Relaxed structures: amorphous C56B44 at 2.501 g/cm³

A learned potential made each cell by melting and quenching, and DFT then relaxed it at 0 K.

A cell of the glass, at a fixed density (44 B and 56 C atoms), relaxed in r2SCAN+rVV10:
100
Lattice="9.1353 0 0 0 9.1353 0 0 0 9.1353" pbc="T T T"
B 1.66 6.78 0.059
C 6.031 6.853 0.202
C 2.32 8.237 0.224
C 4.155 1.049 0.32
B 3.128 4.971 0.461
B 7.298 7.771 0.536
C 6.858 1.438 0.684
B 9.077 3.576 0.685
C 0.382 6.368 0.916
B 3.605 8.736 0.944
C 0.392 0.908 0.976
B 5.166 3.938 1.175
B 1.551 5.215 1.19
B 8.026 0.53 1.284
C 0.56 2.333 1.333
B 4.854 6.607 1.262
B 8.73 5.086 1.444
C 4.31 5.152 1.538
B 1.627 0.083 1.623
B 3.857 1.806 1.699
B 6.149 1.7 2.04
B 0.184 7.474 1.978
C 7.904 8.177 1.979
C 4.065 7.756 2.114
C 5.004 2.761 2.221
C 1.477 2.486 2.362
C 2.439 1.357 2.514
C 1.835 4.973 2.733
C 1.525 7.934 2.67
C 2.752 7.246 2.772
B 3.927 5.156 2.997
C 8.259 5.279 2.978
B 6.894 7.486 3.067
C 5.247 7.785 3.162
C 1.45 3.682 3.297
B 7.846 0.044 3.371
C 6.637 1.082 3.377
C 2.621 5.881 3.523
C 5.286 3.295 3.6
B 8.88 4.011 3.595
C 7.596 6.217 3.763
C 6.149 8.878 3.836
B 2.602 1.04 4.091
C 4.808 4.555 4.08
B 0.855 7.879 4.138
B 6.585 2.502 4.209
C 8.054 3.04 4.38
C 8.927 8.888 4.52
B 4.923 7.439 4.65
B 1.634 3.414 4.814
C 3.835 1.364 4.935
B 4.801 2.55 4.948
B 1.327 0.542 5.14
C 2.504 5.888 5.077
C 1.24 6.783 5.125
C 8.704 2.294 5.325
C 7.745 6.191 5.313
C 6.058 8.424 5.267
C 1.003 2.139 5.401
C 4.923 5.159 5.356
B 3.98 6.395 5.642
B 0.112 5.93 5.651
B 8.165 -0.001 5.868
C 4.192 0.434 5.871
C 2.062 4.483 5.858
B 7.209 7.556 5.971
C 5.717 3.002 6.085
C 5.595 0.381 6.29
B 6.452 1.723 6.309
C 8.025 1.489 6.37
C 5.786 4.485 6.381
B 7.126 5.35 6.483
B 1.37 7.424 6.531
B 3.349 8.448 6.481
C 1.777 8.87 6.637
C 0.842 4.997 6.815
B 1.266 1.772 6.887
B 2.798 3.808 7.155
C 4.028 7.199 7.172
C 7.344 8.29 7.311
C 8.957 1.676 7.634
C 2.558 2.32 7.591
C 1.411 6.299 7.601
C 8.864 4.34 7.663
B 3.08 6.149 7.716
C 5.991 8.987 7.663
B 5.108 4.38 7.862
C 7.984 5.492 7.952
B 5.336 7.548 7.982
B 2.298 0.011 8.115
C 3.59 4.731 8.141
C 8.545 3.053 8.238
C 3.084 1.323 8.383
B 8.982 6.701 8.448
C 8.273 8.169 8.452
B 8.969 0.496 8.676
B 5.673 0.822 8.929
B 6.722 5.44 8.886
B 7.142 2.861 9.01
C 6.051 3.978 9.063

A cell of the glass, at a fixed density (44 B and 56 C atoms), relaxed in r2SCAN+rVV10:
100
Lattice="9.1353 0 0 0 9.1353 0 0 0 9.1353" pbc="T T T"
B 1.59 0.393 0.014
C 5.965 0.844 0.131
C 8.384 5.545 0.121
C 0.694 1.774 0.303
C 3 6.577 0.343
B 7.102 2.015 0.382
C 0.789 8.167 0.393
B 5.279 3.89 0.488
B 4.307 5.446 0.507
C 4.24 2.605 0.569
C 2.056 3.955 0.565
C 8.509 1.528 0.826
C 6.872 3.571 0.802
C 4.433 6.983 0.942
B 4.9 1.332 1.148
B 2.473 5.249 1.179
B 1.834 7.257 1.196
B 1.226 2.943 1.337
B 8.554 8.226 1.267
B 3.676 3.876 1.418
B 8.019 6.341 1.408
B 6.932 7.701 1.458
B 8.694 0.608 2.038
B 7.228 3.972 2.286
C 4.596 7.459 2.416
C 4.511 0.947 2.622
C 7.477 5.434 2.662
C 8.864 5.825 2.731
B 2.666 5.885 2.798
C 6.05 7.94 2.759
B 3.715 8.736 2.78
C 1.005 3.328 2.87
C 3.73 3.547 2.952
B 0.975 4.911 3.027
C 4.212 6.204 3.044
B 1.561 7.383 3.03
B 5.782 0.271 3.202
C 0 7.167 3.221
B 8.919 2.479 3.324
B 3.745 2.027 3.382
C 9.091 0.969 3.491
C 7.478 3.029 3.496
C 2.382 8.68 3.485
B 2.362 3.174 3.641
C 5.157 5.377 3.622
B 1.379 0.597 3.932
C 4.719 4.064 3.859
C 6.609 5.806 3.872
C 1.782 5.87 4.03
C 6.652 7.286 4.049
B 7.988 0.173 4.226
B 6.403 2.254 4.22
C 8.126 7.742 4.197
C 6.566 0.779 4.498
C 2.819 2.22 4.711
C 5.275 3.199 4.905
B 7.628 3.604 5.045
C 7.31 5.131 5.062
B 2.539 8.926 5.114
C 1.933 1.226 5.332
C 5.606 0.022 5.371
B 4.243 2.124 5.409
B 2.082 6.337 5.447
C 5.974 7.716 5.425
C 8.504 7.269 5.613
C 8.288 5.825 5.837
C 1.794 7.787 5.758
C 4.522 0.67 5.988
B 6.152 4.169 5.954
C 0.521 8.127 6.12
C 0.167 0.352 6.543
C 1.13 1.391 6.505
B 5.255 6.836 6.492
B 7.221 7.722 6.493
C 7.451 3.135 6.585
B 3.743 4.852 6.681
C 5.259 5.271 6.684
C 2.499 5.753 6.815
C 8.828 5.15 7.02
B 7.989 0.507 7.204
B 3.797 9.08 7.223
C 7.134 1.817 7.274
C 3.549 3.591 7.505
C 7.98 4.08 7.549
B 1.31 4.977 7.479
C 4.398 7.634 7.572
B 1.351 2.129 7.914
B 3.175 6.695 7.917
C 7.624 8.207 7.863
C 6.011 1.803 8.085
B 4.786 4.664 8.113
C 2.784 0.746 8.215
B 4.889 2.924 8.228
C 2.127 3.578 8.203
C 0.076 6.011 8.184
B 9.076 7.572 8.277
B 3.28 2.202 8.48
C 7.722 4.339 8.923
B 5.195 7.672 8.968
B 6.715 8.554 9.128

A cell of the glass, at a fixed density (44 B and 56 C atoms), relaxed in r2SCAN+rVV10:
100
Lattice="9.1353 0 0 0 9.1353 0 0 0 9.1353" pbc="T T T"
C 2.772 2.854 0.143
B 2.042 8.09 0.135
B 8.444 8.972 0.074
C 5.452 8.265 0.173
C 6.139 1.978 0.279
C 4.509 0.354 0.362
B 0.89 0.29 0.525
B 7.414 1.123 0.548
C 4.34 5.133 0.585
C 1.463 3.055 0.736
B 7.818 5.003 0.715
B 6.944 8.195 0.699
C 0.719 1.818 0.916
C 4.995 1.591 1.135
C 6.377 5.616 1.154
B 3.214 5.927 1.347
C 3.152 7.538 1.329
C 4.527 8.282 1.332
C 8.428 2.01 1.375
B 3.673 2.433 1.361
B 1.001 4.321 1.488
C 5.281 4.75 1.643
B 8.658 0.435 1.788
C 8.674 4.6 1.963
C 2.147 5.157 2.105
B 7.935 3.29 2.175
C 6.946 8.037 2.327
C 5.412 1.083 2.543
C 6.879 6.516 2.613
B 2.643 8.089 2.64
C 5.438 8.675 2.605
C 3.3 2.641 2.855
B 8.303 5.768 2.939
B 2.19 3.782 2.961
C 8.305 8.742 3.045
B 5.515 4.18 3.091
C 6.854 3.319 3.35
B 0.466 7.879 3.413
B 4.279 1.689 3.529
B 6.393 1.796 3.489
B 1.785 5.454 3.578
B 5.643 6.379 3.646
C 0.359 6.395 3.704
C 1.835 8.671 3.667
B 1.936 2.256 3.758
B 4.882 7.831 3.856
B 1.136 3.641 4.324
B 8.255 0.56 4.36
C 1.625 0.845 4.356
C 5.131 5.1 4.385
B 3.111 7.704 4.37
C 7.523 4.064 4.554
C 6.93 1.143 4.771
C 2.733 6.192 4.776
C 8.867 4.097 4.918
C 4.201 1.241 5.031
C 3.766 5.204 5.05
B 1.072 6.027 5.061
C 0.396 0.75 5.242
B 4.276 8.801 5.156
B 6.475 4.982 5.251
B 2.741 1.233 5.453
B 6.91 8.802 5.492
C 5.563 8.06 5.558
C 5.079 2.107 5.84
B 2.076 3.219 5.875
C 6.465 1.861 5.962
C 3.493 4.176 6.038
C 0.231 5.036 6.033
C 0.348 8.704 6.243
C 8.176 8.21 6.278
B 0.573 1.646 6.505
C 4.594 3.281 6.476
C 6.628 5.764 6.64
C 2.14 1.827 6.712
B 5.77 7.105 6.756
C 1.272 4.201 6.882
B 8.234 5.489 7.072
B 7.193 2.351 7.224
B 1.515 8.154 7.209
C 2.675 4.72 7.288
B 7.708 7.153 7.297
C 8.703 2.3 7.484
B 2.59 6.183 7.688
C 3.042 8.496 7.735
C 5.053 3.631 7.79
B 5.892 5.024 7.804
B 0.156 3.727 7.868
C 3.709 7.248 7.875
B 2.805 1.809 8.099
C 1.316 6.92 8.18
C 6.15 2.77 8.3
C 5.076 7.216 8.313
C 3.537 0.487 8.434
C 8.47 4.851 8.51
B 8.982 6.421 8.497
B 3.601 4.069 8.599
B 8.86 1.479 8.774
C 7.945 7.54 8.854
C 5.459 5.899 9.02

A cell of the glass, at a fixed density (44 B and 56 C atoms), relaxed in r2SCAN+rVV10:
100
Lattice="9.1353 0 0 0 9.1353 0 0 0 9.1353" pbc="T T T"
B 8.099 8.18 0.006
C 0.981 2.268 0.138
C 5.57 7.497 0.32
C 2.323 1.714 0.436
C 2.739 5.019 0.393
C 5.375 5.007 0.464
C 8.418 4.022 0.602
C 1.565 6.046 0.619
C 3.393 8.197 0.578
C 4.821 2.342 0.788
C 0.44 3.289 0.927
B 6.095 6.235 1.116
B 4.786 8.795 1.087
B 5.614 3.641 1.196
C 8.961 8.545 1.198
B 3.101 2.504 1.521
B 8.408 5.327 1.49
B 2.454 7.17 1.507
C 5.291 1.06 1.593
C 2.831 4.046 1.64
B 1.302 4.147 1.845
C 0.733 5.583 1.911
B 1.171 8.267 1.882
C 7.313 6.307 2.02
B 0.016 0.643 2.141
B 7.866 7.758 2.167
B 6.629 1.689 2.252
C 4.3 1.934 2.3
C 6.567 3.24 2.394
B 3.571 4.9 2.677
C 1.376 0.346 2.809
C 3.125 6.382 2.821
C 7.826 1.026 2.914
B 1.374 6.631 2.853
C 7.426 8.748 3.167
C 7.53 3.94 3.273
B 5.004 2.757 3.425
B 7.458 5.485 3.383
C 4.528 4.226 3.679
B 2.553 0.677 3.765
B 8.915 3.234 3.798
B 3.819 7.202 4.035
C 8.419 1.727 4.077
B 0.802 8.775 4.139
B 2.331 6.184 4.285
B 6.531 8.535 4.329
C 1.036 7.221 4.396
C 3.508 8.717 4.374
B 5.752 2.004 4.715
C 5.142 4.991 4.711
C 6.342 7.073 4.69
C 2.458 1.889 4.764
B 7.637 3.068 4.754
B 1.691 3.305 4.797
C 7.543 6.257 4.788
C 5.051 6.466 4.784
C 9.127 0.758 4.99
C 6.018 0.587 5.154
B 3.694 4.132 5.18
B 2.515 7.63 5.159
C 2.448 4.968 5.274
B 4.555 0.083 5.421
B 0.24 3.844 5.355
B 9.02 6.711 5.41
B 1.084 1.769 5.666
C 3.484 1.779 5.821
C 6.462 2.951 5.765
B 5.974 4.376 5.851
B 7.57 5.479 6.136
B 8.358 9.094 6.118
C 3.822 3.051 6.305
C 9.028 5.01 6.273
C 6.913 0.54 6.443
B 5.167 6.448 6.538
C 2.392 5.516 6.71
C 2.673 7.047 6.704
C 9.091 7.817 6.705
B 3.43 0.556 6.83
B 7.171 2.04 6.778
C 6.265 5.444 7.028
B 1.535 8.037 7.036
C 4.603 8.695 6.984
C 1.083 1.37 7.154
B 0.914 5.439 7.289
C 4.082 7.313 7.294
C 2.039 0.322 7.53
B 6.061 8.937 7.465
C 3.659 3.308 7.657
C 8.087 2.586 7.871
B 3.065 4.688 7.949
C 0.225 1.962 8.114
C 8.961 7.357 8.134
B 6.406 4.689 8.372
C 0.712 6.338 8.543
C 7.613 3.668 8.641
C 4.191 7.098 8.804
C 6.58 8.252 8.76
B 3.669 2.358 8.862
B 2.562 0.258 9.032
C 4.032 5.599 9.131

A cell of the glass, at a fixed density (44 B and 56 C atoms), relaxed in r2SCAN+rVV10:
100
Lattice="9.1353 0 0 0 9.1353 0 0 0 9.1353" pbc="T T T"
C 5.627 6.529 0.047
C 5.852 5.009 0.202
B 0.672 0.215 0.255
B 5.853 0.192 0.285
C 7.016 7.14 0.323
C 4.407 8.625 0.252
B 6.278 1.943 0.441
B 2.212 2.577 0.376
C 4.721 4.158 0.409
B 3.283 4.92 0.373
C 7.819 2.514 0.53
C 4.866 2.737 0.524
C 3.196 6.422 0.713
C 3.557 1.854 0.862
C 4.538 7.204 0.879
C 3.458 0.404 0.953
C 0.948 8.483 1.507
C 7.719 6.891 1.581
B 8.726 2.333 1.756
B 0.178 7.107 1.791
B 2.486 8.594 1.833
C 5.995 0.867 1.915
B 4.845 2.07 2.004
B 2.615 6.251 2.426
C 4.766 7.506 2.374
C 0.627 3.284 2.541
C 8.616 1.153 2.701
C 1.004 6.13 2.668
C 7.102 6.384 2.722
B 5.179 8.955 2.744
B 0.257 4.78 2.798
C 3.275 7.67 2.918
B 0.325 9.026 2.87
B 7.128 0.976 3.036
B 2.001 2.8 3.102
C 3.273 3.696 3.137
C 3.499 5.07 3.116
C 5.638 6.485 3.136
C 4.983 5.177 3.286
C 4.519 2.913 3.364
B 7.964 5.357 3.495
B 0.073 2.271 3.612
C 5.568 3.951 3.643
B 3.95 1.609 4.021
C 4.512 0.167 4.127
C 2.385 1.655 4.249
B 0.974 6.784 4.155
C 0.656 8.358 4.249
C 3.404 8.258 4.391
B 6.84 3.867 4.469
C 6.829 1.074 4.57
B 2.084 0.071 4.766
B 5.506 6.654 4.774
B 2.758 4.972 4.954
C 7.642 5.145 5.038
C 7.282 2.439 5.096
C 8.835 2.397 5.083
B 5.559 0.5 5.194
C 1.273 5.638 5.233
B 2.401 2.852 5.259
C 4.056 7.297 5.439
B 0.417 0.104 5.476
B 8.027 1.048 5.623
B 9.126 4.808 5.586
C 3.97 5.869 5.582
C 6.678 6.127 5.626
C 0.144 3.301 6.187
B 3.083 3.82 6.415
B 5.185 5.353 6.541
C 1.536 0.247 6.552
B 6.871 3.027 6.572
C 5.23 0.275 6.693
C 1.587 2.988 6.651
C 4.352 2.963 6.651
C 5.486 3.763 6.667
B 4.23 1.476 6.945
B 1.282 5.618 6.924
B 4.553 7.91 6.932
C 6.721 6.441 7.01
B 2.999 0.281 7.22
B 7.767 1.222 7.282
B 1.622 1.621 7.387
C 8.237 3.018 7.351
C 2.076 4.284 7.467
B 0.686 8.356 7.48
C 5.428 6.703 7.611
B 6.222 0.796 7.879
C 1.158 6.947 7.857
B 7.761 6.088 8.131
C 0.162 5.911 8.187
C 3.433 8.337 8.192
C 8.6 9.132 8.294
B 2.496 7.172 8.649
B 8.778 1.685 8.652
C 8.164 3.739 8.809
C 7.15 4.809 8.847
B 7.321 8.478 8.804
C 1.23 1.56 8.909
B 0.495 4.575 8.892
C 2.036 4.078 9.027

A cell of the glass, at a fixed density (44 B and 56 C atoms), relaxed in r2SCAN+rVV10:
100
Lattice="9.1353 0 0 0 9.1353 0 0 0 9.1353" pbc="T T T"
B 6.235 7.956 0.015
C 5.3 6.733 0.061
B 4.127 0.172 0.284
B 2.991 2.271 0.307
C 7.732 8.192 0.349
C 1.426 2.262 0.362
B 0.693 0.86 0.523
B 8.657 6.804 0.545
B 5.976 1.423 0.755
C 1.968 7.855 0.913
C 5.572 5.744 0.965
C 8.387 3.748 1.118
C 4.781 4.538 1.107
B 8.034 5.315 1.115
C 4.057 1.566 1.192
B 0.784 3.442 1.231
C 2.376 5.596 1.332
C 1.339 9.092 1.612
C 8.038 7.899 1.806
C 6.702 5.693 1.921
B 2.806 6.92 1.919
B 5.152 2.328 1.979
C 1.647 4.59 2.049
C 6.669 1.645 2.213
C 5.228 3.794 2.175
B 3.793 0.653 2.417
B 7.896 2.741 2.417
B 0.129 8.502 2.407
B 7.054 7.022 2.581
C 2.271 0.601 2.751
B 6.465 4.478 2.834
C 5.054 9.104 3.046
C 6.309 0.752 3.229
C 3.724 6.984 3.238
B 1.661 1.995 3.27
C 2.583 4.401 3.295
C 5.026 7.774 3.39
C 0.133 2.302 3.509
B 0.821 4.931 3.472
B 3.669 5.476 3.705
C 2.642 3.121 3.811
C 7.452 3.749 3.766
C 0.397 8.533 3.889
B 1.935 8.695 3.887
C 6.284 7.225 4.04
C 8.99 3.777 4.126
B 8.831 0.857 4.271
C 7.168 0.597 4.463
C 0.773 6.042 4.575
C 2.875 7.618 4.557
C 4.743 5.068 4.701
B 6.115 5.84 4.728
B 9.109 7.385 4.742
C 3.577 2.863 4.918
B 7.111 8.252 4.912
B 7.155 3.174 5.145
B 4.166 1.491 5.155
C 2.05 6.545 5.178
C 4.582 3.854 5.389
B 0.305 4.806 5.422
C 6.98 1.614 5.583
B 3.847 7.965 5.839
C 4.286 0.305 5.902
C 0.301 0.769 5.965
C 1.664 1.151 5.959
B 2.38 2.484 5.985
C 8.133 7.742 6.035
C 6.631 5.587 6.196
B 5.06 5.865 6.215
B 5.527 1.527 6.35
B 8.268 1.682 6.441
C 6.863 4.069 6.391
C 2.521 6.03 6.355
C 5.448 3.457 6.463
B 2.793 0.36 6.623
B 7.916 6.314 6.572
C 9.089 8.65 6.654
C 3.852 6.634 6.818
B 1.653 4.803 6.95
B 9.051 5.115 7.137
C 2.246 3.327 7.273
C 7.974 3.99 7.476
C 8.681 2.631 7.615
B 5.044 2.755 7.742
B 5.945 1.172 7.929
C 2.326 8.87 7.906
B 0.788 8.409 7.968
B 1.04 2.737 8.073
C 3.525 3.09 8.209
B 1.391 5.922 8.289
B 7.769 1.56 8.396
B 3.869 6.766 8.466
C 6.383 2.45 8.785
B 7.64 3.407 8.894
C 5.538 0.165 8.987
C 8.461 0.298 8.987
C 2.76 5.539 9.04
C 0.907 7.21 9.027
C 3.051 8.291 9.034
B 3.726 4.326 9.12
